Relaxed structures from a DFT study of an O vacancy near the interface of amorphous HfO2 on amorphous In3GaZn2O8

They can include metastable forms and reference structures, such as a clean host or a free molecule. Learned potentials proposed many of the starting structures, and made any amorphous part.

A periodic cell (Ga10Hf40In30O159Zn20, charge -2), relaxed in r2SCAN:
259
Lattice="11 0 0 0 11 0 0 0 26.6804" pbc="T T T"
O 4.306 5.713 0.323
In 1.663 9.199 0.344
O 5.027 10.97 0.522
Ga 0.788 4.053 0.727
O 3.455 8.229 0.721
O 10.401 5.274 0.751
In 9.635 1.723 0.958
Zn 5.048 1.833 1.098
O 0.348 7.659 1.143
Zn 6.788 7.225 1.345
O 8.725 7.191 1.338
O 6.925 5.165 1.437
O 7.324 9.603 1.476
O 0.555 2.553 1.83
O 0.634 10.134 1.908
In 1.827 0.894 2.039
O 1.914 5.024 1.995
In 9.502 9.183 1.957
In 4.865 9.474 1.986
In 3.631 6.475 2.117
In 8.856 5.223 2.285
Zn 7.242 0.323 2.377
O 3.523 2.143 2.413
O 9.233 0.291 2.473
Ga 0.763 6.451 2.493
O 6.359 2.163 2.585
Zn 5.917 4.024 2.583
O 9.117 3.146 2.712
O 5.379 7.559 2.759
O 3.132 10.386 2.965
O 2.116 7.391 3.34
Zn 2.983 3.75 3.35
O 4.552 4.99 3.5
O 10.543 5.66 3.577
O 5.804 10.636 3.627
Zn 4.295 0.866 3.789
Zn 7.853 2.311 3.94
In 10.956 3.506 3.966
In 1.55 9.318 3.957
O 7.854 5.68 4.171
O 0.693 1.507 4.258
In 9.059 7.677 4.469
In 10.219 10.967 4.503
In 5.735 6.531 4.689
O 8.207 0.604 4.944
O 1.882 3.893 4.921
O 7.106 8.012 5.26
O 3.553 1.399 5.44
In 6.682 9.961 5.428
O 7.115 3.067 5.585
O 9.79 3.736 5.678
Ga 8.101 4.694 5.775
O 3.923 6.877 5.847
O 1.996 9.101 6.029
In 1.582 1.558 6.192
In 2.639 5.264 6.29
O 6.298 5.379 6.343
O 9.879 8.112 6.429
O 4.802 9.764 6.492
O 10.837 0.212 6.604
Ga 3.526 8.421 6.747
Zn 5.529 3.555 6.841
Ga 4.264 0.494 6.877
In 7.753 1.477 6.883
Zn 0.343 9.284 6.982
O 7.566 10.432 7.265
O 5.651 1.582 7.39
O 8.765 5.456 7.401
O 3.82 4.135 7.524
O 1.025 5.651 7.49
In 10.533 4.121 7.678
Ga 9.13 7.225 7.816
O 2.748 0.54 7.891
O 0.891 2.488 7.957
O 9.098 2.382 8.125
Zn 6.57 6.023 8.114
In 10.407 0.667 8.591
O 3.09 8.131 8.571
O 7.547 7.66 8.722
O 6.399 4.048 8.793
O 0.588 9.786 8.92
Zn 1.392 6.745 9.038
In 7.076 9.781 9.138
O 10.344 7.107 9.22
Zn 5.467 1.375 9.394
Zn 2.168 2.136 9.373
In 2.692 10.054 9.439
In 4.403 4.479 9.534
O 4.939 10.464 9.629
O 5.399 6.399 9.724
O 7.31 1.176 9.788
In 8.052 3.352 9.788
O 10.054 4.316 9.804
O 9.125 10.082 9.774
O 4.053 2.492 9.938
O 2.739 5.68 10.187
Ga 10.54 8.82 10.272
O 10.488 1.288 10.537
In 3.82 7.418 10.595
O 2.329 0.587 10.762
Ga 9.807 5.978 10.759
O 1.212 7.832 10.779
In 7.021 7.108 10.997
O 6.576 9.118 11.143
O 1.677 3.072 11.185
O 8.012 5.305 11.171
In 8.622 0.603 11.298
O 9.159 7.709 11.341
In 10.647 3.115 11.643
O 3.462 9.177 11.576
Ga 5.097 10.173 11.586
O 8.537 2.738 11.802
Zn 0.796 0.42 11.871
In 3.578 1.997 11.971
O 4.05 4.117 12.133
In 2.068 4.915 12.062
O 10.86 9.723 12.089
O 10.88 5.304 12.169
O 5.425 0.925 12.271
O 5.283 6.843 12.448
In 1.399 8.361 12.787
Zn 8.1 4.296 12.908
O 8.071 10.691 13.043
In 9.159 8.815 13.124
O 10.801 1.519 13.162
Ga 5.005 5.193 13.225
O 2.27 6.504 13.458
O 2.6 1.016 13.575
O 5.179 9.868 13.655
O 6.424 4.184 13.766
O 1.21 3.918 13.927
O 10.706 7.592 13.938
Zn 5.829 8.048 13.936
O 7.692 7.698 14.023
Hf 6.358 0.426 14.208
O 9.277 4.658 14.393
Hf 0.09 5.673 14.381
Zn 3.374 10.398 14.36
Zn 9.782 0.72 14.703
Hf 1.175 2.065 14.684
O 2.266 8.794 14.708
O 4.345 5.339 14.982
O 5.219 1.96 15.065
O 8.073 0.442 15.398
Hf 3.123 6.98 15.388
O 0.474 10.941 15.381
Zn 8.317 6.737 15.524
O 10.423 2.422 15.68
Hf 5.837 3.925 15.732
O 4.895 7.993 15.655
O 1.53 5.846 15.95
O 2.465 2.42 16.215
O 5.83 10.776 16.159
O 7.507 2.83 16.341
O 6.975 5.473 16.348
O 10.037 6.002 16.255
O 3.103 10.769 16.307
Hf 9.276 3.913 16.387
Hf 1.364 9.75 16.663
Hf 4.346 1.253 16.83
O 7.645 7.96 17.021
Hf 5.807 8.944 17.184
Hf 7.789 0.944 17.317
O 4.69 3.42 17.316
O 2.511 7.849 17.313
O 10.806 8.316 17.381
O 0.116 4.106 17.596
O 9.477 10.695 17.649
Hf 0.638 6.444 17.699
Hf 1.996 3.329 17.909
O 8.626 4.658 18.177
O 5.939 1.288 18.299
O 9.214 2.07 18.275
Hf 7.085 6.027 18.323
Hf 9.032 8.821 18.321
O 5.306 7.391 18.407
O 4.494 9.896 18.523
O 7.221 10.04 18.509
O 1.284 10.676 18.471
O 3.357 1.904 18.666
O 2.181 5.172 18.741
O 0.88 2.131 19.113
Hf 10.472 0.559 19.236
O 5.974 4.83 19.32
Hf 5.239 3.013 19.436
Hf 10.031 3.667 19.424
Hf 3.592 8.143 19.353
O 10.663 5.858 19.502
O 8.348 7.191 19.471
O 1.461 7.701 19.726
O 9.995 9.491 19.989
Hf 5.896 10.695 20.034
Hf 2.494 0.67 20.075
O 6.813 2.44 20.502
O 4.505 1.023 20.715
O 9.814 1.931 20.713
O 8.664 4.486 20.673
Hf 1.509 5.763 20.651
O 3.611 6.582 20.652
O 2.71 9.693 20.711
O 5.086 9.034 20.909
O 0.632 0.167 20.999
O 0.46 3.986 21.032
O 4.258 3.679 21.117
Hf 9.281 6.312 21.136
Hf 0.69 9.064 21.185
O 7.331 10.637 21.382
O 2.284 1.913 21.705
O 0.087 6.959 21.872
Hf 7.505 3.464 22.009
Hf 0.299 2.126 22.101
O 8.02 7.573 22.077
Hf 4.375 5.47 22.206
O 6.382 5.161 22.374
O 2.248 5.618 22.531
Hf 3.899 9.114 22.585
Hf 4.138 2.124 22.651
Hf 8.201 9.489 22.659
O 1.951 8.551 22.802
O 10.218 9.357 22.786
O 8.823 5.28 23.019
O 4.17 0.012 23.105
O 6.178 2.32 23.23
O 8.902 2.562 23.274
O 4.788 7.333 23.258
O 4.016 4.025 23.612
O 0.574 0.643 23.717
O 0.431 3.235 23.801
Hf 7.231 6.541 23.787
Hf 1.334 6.855 23.824
O 7.26 8.605 24.243
O 8.608 10.873 24.233
O 3.199 1.809 24.552
Hf 9.695 4.176 24.563
Hf 7.515 1.646 24.666
Hf 10.493 10.192 24.709
O 10.908 5.879 24.83
O 3.745 9.166 24.831
O 6.112 0.142 24.922
O 5.728 5.75 24.997
O 2.779 6.267 25.038
Hf 4.097 0.085 25.277
Hf 1.146 1.846 25.273
O 0.588 8.46 25.253
O 7.978 3.471 25.446
O 8.406 6.167 25.393
Hf 3.822 4.281 25.587
Hf 4.456 7.349 25.584
O 10.545 3.012 26.137
Hf 7.278 9.848 26.089
O 10.841 0.491 26.19
O 2.113 3.513 26.245
O 9.262 9.106 26.206
O 5.229 3.087 26.345
Zn 6.689 4.589 26.308
Hf 9.997 7.055 26.324
O 2.365 0.276 26.508
O 6.026 8.23 26.515
O 7.924 0.913 26.613

A periodic cell (Ga10Hf40In30O159Zn20, charge -2), relaxed in r2SCAN:
259
Lattice="11 0 0 0 11 0 0 0 26.6804" pbc="T T T"
O 4.272 5.724 0.32
In 1.668 9.212 0.338
O 5.032 0.016 0.529
Ga 0.784 4.064 0.734
O 3.447 8.234 0.724
O 10.422 5.317 0.802
In 9.635 1.744 0.96
Zn 5.107 1.902 1.138
O 0.327 7.703 1.147
Zn 6.769 7.199 1.33
O 8.714 7.224 1.349
O 6.913 5.169 1.391
O 7.326 9.652 1.478
O 0.568 2.55 1.82
In 9.514 9.232 1.88
O 0.651 10.16 1.906
In 1.86 0.908 2.02
O 1.87 5.03 2.032
In 4.891 9.483 1.964
In 3.616 6.472 2.131
In 8.828 5.239 2.276
Zn 7.253 0.345 2.43
O 3.542 2.148 2.419
O 9.249 0.304 2.475
Ga 0.713 6.466 2.488
O 6.385 2.19 2.642
O 9.145 3.152 2.703
Zn 6.111 4.121 2.825
O 5.37 7.566 2.757
O 3.158 10.394 2.953
O 2.084 7.393 3.333
Zn 3.007 3.748 3.356
O 4.525 5.005 3.513
O 10.451 5.757 3.622
O 5.82 10.611 3.65
Zn 4.33 0.871 3.784
In 1.581 9.335 3.942
Zn 7.909 2.31 3.984
In 10.962 3.518 3.953
O 7.543 5.288 4.028
O 0.707 1.523 4.262
In 9.267 7.808 4.47
In 10.251 10.982 4.5
In 5.731 6.513 4.684
O 1.874 3.896 4.917
O 8.232 0.57 4.952
O 7.234 7.92 5.163
O 3.576 1.381 5.441
In 6.719 9.868 5.409
O 7.096 2.993 5.649
O 9.756 3.721 5.639
Ga 8.041 4.646 5.758
O 3.927 6.862 5.85
O 2.02 9.108 6.016
In 1.607 1.561 6.19
In 2.649 5.248 6.294
O 6.283 5.367 6.36
O 9.931 8.135 6.468
O 4.832 9.717 6.479
O 10.866 0.21 6.605
Ga 3.531 8.403 6.748
Ga 4.28 0.449 6.865
In 7.743 1.405 6.909
Zn 5.524 3.511 6.865
Zn 0.395 9.301 7.006
O 8.773 5.455 7.343
O 7.567 10.357 7.253
O 5.647 1.531 7.422
O 3.818 4.109 7.534
O 1.021 5.631 7.478
In 10.518 4.106 7.648
Ga 9.134 7.211 7.806
O 2.763 0.516 7.883
O 0.898 2.485 7.953
O 9.1 2.36 8.112
Zn 6.568 6.006 8.124
In 10.43 0.669 8.588
O 3.083 8.118 8.568
O 7.552 7.636 8.717
O 6.401 4.033 8.8
O 0.601 9.787 8.937
Zn 1.383 6.719 9.033
In 7.081 9.753 9.145
O 10.343 7.09 9.215
Zn 5.461 1.345 9.414
Zn 2.174 2.134 9.371
In 2.702 10.046 9.444
In 4.405 4.465 9.544
O 4.941 10.432 9.639
O 5.396 6.39 9.731
O 7.314 1.143 9.773
In 8.055 3.327 9.781
O 10.042 4.305 9.785
O 9.131 10.066 9.769
O 4.057 2.477 9.944
O 2.734 5.664 10.181
Ga 10.542 8.806 10.27
O 10.488 1.279 10.536
In 3.807 7.406 10.591
O 2.331 0.581 10.762
Ga 9.8 5.963 10.751
O 1.211 7.812 10.778
In 7.015 7.09 11.013
O 1.674 3.064 11.182
O 8.01 5.289 11.171
O 6.586 9.104 11.155
In 8.625 0.583 11.294
O 9.158 7.695 11.337
In 10.642 3.106 11.637
O 3.458 9.163 11.581
Ga 5.099 10.152 11.596
O 8.531 2.72 11.795
Zn 0.797 0.41 11.87
In 3.576 1.988 11.975
O 4.048 4.109 12.13
In 2.063 4.906 12.06
O 10.86 9.713 12.084
O 10.874 5.289 12.16
O 5.426 0.913 12.267
O 5.276 6.837 12.452
In 1.397 8.352 12.784
Zn 8.096 4.278 12.906
O 8.077 10.685 13.048
In 9.156 8.803 13.119
O 10.799 1.512 13.159
Ga 4.999 5.186 13.225
O 2.264 6.494 13.456
O 2.597 1.007 13.575
O 5.179 9.861 13.656
O 6.42 4.18 13.766
O 1.207 3.91 13.923
O 10.703 7.582 13.931
Zn 5.825 8.039 13.943
O 7.688 7.686 14.016
Hf 6.354 0.425 14.208
O 9.275 4.645 14.389
Hf 0.085 5.663 14.376
Zn 3.372 10.389 14.361
Zn 9.776 0.713 14.697
Hf 1.169 2.058 14.683
O 2.261 8.788 14.704
O 4.338 5.336 14.981
O 5.214 1.959 15.063
O 8.065 0.45 15.397
Hf 3.115 6.976 15.387
O 0.466 10.934 15.378
Zn 8.311 6.737 15.526
O 10.42 2.417 15.68
Hf 5.831 3.927 15.732
O 4.887 7.991 15.658
O 1.524 5.839 15.947
O 2.459 2.417 16.213
O 10.031 6 16.247
O 5.823 10.776 16.156
O 7.5 2.835 16.342
O 6.961 5.48 16.348
O 3.097 10.766 16.305
Hf 9.273 3.908 16.386
Hf 1.359 9.749 16.664
Hf 4.338 1.254 16.828
O 7.638 7.966 17.018
Hf 5.799 8.947 17.185
Hf 7.781 0.95 17.317
O 4.679 3.424 17.314
O 2.498 7.848 17.309
O 10.795 8.317 17.379
O 0.11 4.111 17.594
O 9.468 10.702 17.647
Hf 0.63 6.445 17.693
Hf 1.991 3.335 17.904
O 8.62 4.666 18.172
O 5.931 1.293 18.297
O 9.21 2.08 18.267
Hf 7.077 6.032 18.322
Hf 9.024 8.827 18.321
O 5.299 7.398 18.412
O 4.486 9.903 18.522
O 7.212 10.045 18.509
O 1.277 10.68 18.468
O 3.35 1.909 18.663
O 2.173 5.176 18.739
O 0.875 2.138 19.11
Hf 10.467 0.567 19.231
O 5.967 4.835 19.315
Hf 5.229 3.019 19.434
Hf 10.023 3.677 19.422
Hf 3.587 8.153 19.362
O 10.656 5.868 19.499
O 8.337 7.2 19.471
O 1.459 7.712 19.73
O 9.991 9.498 19.986
Hf 5.887 10.703 20.034
Hf 2.486 0.681 20.075
O 6.809 2.449 20.494
Hf 1.502 5.771 20.648
O 3.605 6.585 20.649
O 4.498 1.034 20.713
O 9.806 1.94 20.703
O 8.656 4.5 20.671
O 2.702 9.707 20.715
O 5.073 9.045 20.912
O 0.622 0.179 20.998
O 0.448 3.995 21.031
O 4.255 3.692 21.117
Hf 9.271 6.327 21.135
Hf 0.683 9.074 21.185
O 7.32 10.645 21.383
O 2.274 1.926 21.701
O 0.079 6.972 21.87
Hf 7.492 3.477 22.002
Hf 0.287 2.134 22.095
O 8.009 7.587 22.079
Hf 4.368 5.487 22.21
O 6.375 5.176 22.377
O 2.237 5.631 22.529
Hf 4.127 2.139 22.65
Hf 3.891 9.134 22.596
Hf 8.191 9.501 22.663
O 1.944 8.566 22.808
O 10.209 9.369 22.785
O 8.819 5.301 23.016
O 4.166 0.033 23.109
O 6.17 2.333 23.22
O 8.901 2.573 23.255
O 4.779 7.351 23.259
O 4.008 4.041 23.611
O 0.57 0.658 23.714
O 0.424 3.245 23.798
Hf 7.222 6.556 23.793
Hf 1.321 6.868 23.821
O 8.606 10.888 24.228
O 7.254 8.619 24.253
O 3.181 1.827 24.548
Hf 9.69 4.189 24.546
Hf 7.511 1.66 24.655
Hf 10.491 10.212 24.702
O 10.908 5.884 24.847
O 3.747 9.193 24.842
O 6.112 0.156 24.915
O 5.72 5.771 25.006
O 2.771 6.293 25.027
Hf 4.098 0.117 25.289
Hf 1.139 1.869 25.272
O 0.574 8.473 25.252
O 7.97 3.493 25.415
O 8.407 6.194 25.393
Hf 3.817 4.292 25.587
Hf 4.444 7.366 25.593
O 10.536 3.053 26.144
Hf 7.266 9.879 26.095
O 10.83 0.518 26.183
O 2.107 3.532 26.248
O 9.259 9.133 26.214
O 5.219 3.07 26.304
Zn 6.657 4.561 26.302
Hf 9.989 7.07 26.325
O 2.357 0.291 26.504
O 6.01 8.263 26.537
O 7.928 0.943 26.599

A periodic cell (Ga10Hf40In30O159Zn20, charge -1, net moment 1 μB), relaxed in r2SCAN:
259
Lattice="11 0 0 0 11 0 0 0 26.6804" pbc="T T T"
O 4.279 5.725 0.327
In 1.681 9.239 0.341
O 5.064 0.024 0.502
O 3.444 8.24 0.728
Ga 0.795 4.084 0.765
In 9.611 1.799 0.943
O 10.479 5.399 0.926
Zn 5.149 1.906 1.116
O 0.3 7.804 1.159
Zn 6.785 7.203 1.325
O 6.954 5.189 1.388
O 8.727 7.293 1.431
O 7.341 9.706 1.48
In 9.529 9.317 1.8
O 0.589 2.567 1.876
In 4.951 9.48 1.931
In 1.905 0.925 2.013
O 0.714 10.168 2.026
O 1.847 5.046 2.074
In 3.618 6.476 2.128
O 3.578 2.162 2.403
In 8.835 5.29 2.35
Zn 7.275 0.374 2.473
O 9.279 0.351 2.465
Ga 0.667 6.495 2.458
O 6.396 2.204 2.651
O 9.167 3.188 2.715
Zn 6.104 4.137 2.793
O 5.376 7.564 2.756
O 3.233 10.413 2.918
Zn 3.014 3.76 3.327
O 2.083 7.372 3.307
O 4.525 5.007 3.502
O 5.84 10.607 3.645
O 10.336 6.11 3.686
Zn 4.381 0.9 3.773
In 10.992 3.315 3.944
In 1.722 9.318 3.868
Zn 7.892 2.382 4.011
O 7.506 5.22 4.031
O 0.742 1.313 4.251
In 9.399 7.904 4.509
In 10.139 10.93 4.504
In 5.747 6.514 4.669
O 8.183 0.605 4.937
O 1.851 3.833 4.872
O 7.331 7.918 5.01
O 3.582 1.324 5.434
In 6.723 9.83 5.383
O 9.783 3.707 5.578
O 7.104 3.007 5.703
Ga 8.05 4.653 5.769
O 3.891 6.847 5.791
O 2.007 9.148 5.938
In 1.62 1.414 6.205
In 2.641 5.201 6.253
O 6.303 5.417 6.364
O 4.838 9.66 6.446
O 9.978 8.084 6.514
O 10.828 0.131 6.568
Ga 3.503 8.379 6.708
Ga 4.303 0.397 6.858
In 7.715 1.379 6.931
Zn 5.536 3.516 6.874
Zn 0.423 9.256 7.031
O 7.568 10.317 7.224
O 8.814 5.403 7.338
O 5.636 1.508 7.421
O 3.832 4.116 7.514
O 1.028 5.577 7.456
In 10.539 4.048 7.627
Ga 9.155 7.151 7.828
O 2.773 0.427 7.86
O 0.899 2.401 7.93
O 9.116 2.333 8.083
Zn 6.53 6.01 8.143
O 3.045 8.089 8.516
In 10.409 0.624 8.579
O 7.569 7.6 8.71
O 6.396 4.028 8.793
O 0.604 9.773 8.932
Zn 1.392 6.68 9.012
In 7.087 9.712 9.128
O 10.374 7.056 9.226
Zn 5.46 1.32 9.42
Zn 2.152 2.099 9.382
In 4.395 4.444 9.546
In 2.711 10.003 9.464
O 4.964 10.4 9.617
O 7.327 1.135 9.732
O 5.379 6.383 9.742
O 9.132 10.043 9.747
In 8.061 3.317 9.763
O 10.046 4.277 9.772
O 4.045 2.451 9.923
O 2.718 5.633 10.172
Ga 10.55 8.785 10.272
O 10.481 1.255 10.525
In 3.777 7.376 10.608
O 2.326 0.559 10.753
Ga 9.799 5.935 10.752
O 1.256 7.823 10.768
In 7.008 7.069 11.036
O 1.671 3.04 11.177
O 8.009 5.271 11.164
O 6.616 9.092 11.152
In 8.612 0.566 11.28
O 9.166 7.676 11.327
In 10.637 3.082 11.631
O 3.483 9.159 11.559
Ga 5.124 10.133 11.589
O 8.523 2.702 11.78
Zn 0.791 0.395 11.867
In 3.578 1.966 11.966
O 4.053 4.095 12.109
In 2.059 4.88 12.066
O 10.854 9.694 12.072
O 5.437 0.9 12.245
O 10.874 5.267 12.156
O 5.262 6.828 12.452
In 1.382 8.335 12.791
Zn 8.095 4.254 12.904
O 8.079 10.679 13.044
In 9.144 8.79 13.109
O 10.8 1.501 13.156
Ga 4.992 5.172 13.22
O 2.264 6.482 13.449
O 2.6 0.997 13.571
O 5.183 9.854 13.652
O 6.418 4.174 13.762
O 1.209 3.899 13.923
O 10.691 7.564 13.925
O 7.679 7.661 13.998
Zn 5.817 8.028 13.95
Hf 6.354 0.422 14.208
O 9.271 4.63 14.39
Hf 0.077 5.647 14.376
Zn 3.373 10.378 14.359
Zn 9.773 0.711 14.696
Hf 1.171 2.045 14.684
O 2.256 8.779 14.7
O 4.333 5.329 14.974
O 5.212 1.955 15.059
O 8.061 0.449 15.397
Hf 3.11 6.968 15.386
O 0.465 10.932 15.379
Zn 8.304 6.735 15.524
O 10.424 2.417 15.682
Hf 5.829 3.926 15.73
O 4.88 7.987 15.662
O 1.518 5.833 15.948
O 2.458 2.414 16.215
O 10.023 5.993 16.247
O 5.819 10.775 16.156
O 7.496 2.833 16.345
O 3.095 10.761 16.303
Hf 9.27 3.903 16.394
O 6.957 5.479 16.351
Hf 1.356 9.748 16.669
Hf 4.332 1.253 16.825
O 7.634 7.969 17.016
Hf 5.794 8.948 17.187
Hf 7.778 0.951 17.317
O 4.679 3.426 17.314
O 2.489 7.846 17.312
O 10.789 8.316 17.382
O 0.103 4.116 17.604
Hf 0.622 6.445 17.692
O 9.465 10.705 17.652
Hf 1.984 3.338 17.904
O 8.613 4.667 18.186
O 5.925 1.295 18.297
O 9.209 2.086 18.268
Hf 7.07 6.034 18.323
Hf 9.019 8.831 18.323
O 5.293 7.402 18.417
O 4.48 9.907 18.527
O 7.207 10.047 18.513
O 1.274 10.685 18.474
O 3.346 1.916 18.665
O 2.166 5.177 18.749
O 0.873 2.145 19.119
Hf 10.463 0.574 19.233
O 5.964 4.838 19.326
Hf 5.221 3.023 19.428
Hf 10.016 3.686 19.429
Hf 3.582 8.158 19.363
O 10.653 5.878 19.51
O 8.327 7.207 19.474
O 1.457 7.721 19.742
O 9.989 9.501 19.993
Hf 5.883 10.712 20.033
Hf 2.481 0.689 20.076
O 6.807 2.452 20.487
O 4.494 1.046 20.717
O 9.801 1.947 20.707
O 8.666 4.519 20.699
Hf 1.498 5.781 20.653
O 3.601 6.594 20.658
O 2.697 9.716 20.726
O 5.069 9.056 20.919
O 0.618 0.191 21.007
O 0.444 4.001 21.048
O 4.263 3.701 21.127
Hf 9.266 6.354 21.137
Hf 0.681 9.084 21.192
O 7.314 10.665 21.388
O 2.269 1.939 21.706
O 0.072 6.987 21.885
Hf 7.47 3.49 21.986
Hf 0.283 2.146 22.09
O 8.001 7.615 22.088
Hf 4.368 5.5 22.214
O 6.378 5.201 22.384
O 2.231 5.645 22.541
Hf 4.118 2.155 22.647
Hf 3.886 9.146 22.596
Hf 8.184 9.527 22.671
O 1.94 8.575 22.823
O 10.204 9.393 22.8
O 4.15 0.049 23.114
O 8.829 5.354 23.051
O 6.162 2.357 23.222
O 8.892 2.603 23.245
O 4.778 7.366 23.271
O 4.002 4.055 23.617
O 0.575 0.676 23.735
O 0.417 3.251 23.819
Hf 7.221 6.586 23.8
Hf 1.315 6.878 23.83
O 8.605 10.919 24.238
O 7.245 8.649 24.269
Hf 9.696 4.208 24.529
Hf 7.505 1.692 24.646
O 3.173 1.847 24.567
Hf 10.491 10.239 24.702
O 6.108 0.184 24.893
O 10.908 5.897 24.899
O 3.746 9.208 24.852
O 5.726 5.791 25.015
O 2.768 6.309 25.041
Hf 4.099 0.131 25.279
Hf 1.143 1.898 25.283
O 0.56 8.495 25.263
O 7.999 3.512 25.427
O 8.39 6.25 25.441
Hf 3.828 4.295 25.595
Hf 4.441 7.377 25.594
Hf 7.242 9.919 26.092
O 10.832 0.549 26.214
O 10.555 3.123 26.194
O 9.251 9.166 26.223
O 5.252 3.084 26.293
O 2.125 3.535 26.29
Zn 6.68 4.59 26.297
Hf 9.982 7.102 26.34
O 2.359 0.291 26.526
O 7.917 0.979 26.595
O 5.999 8.293 26.569
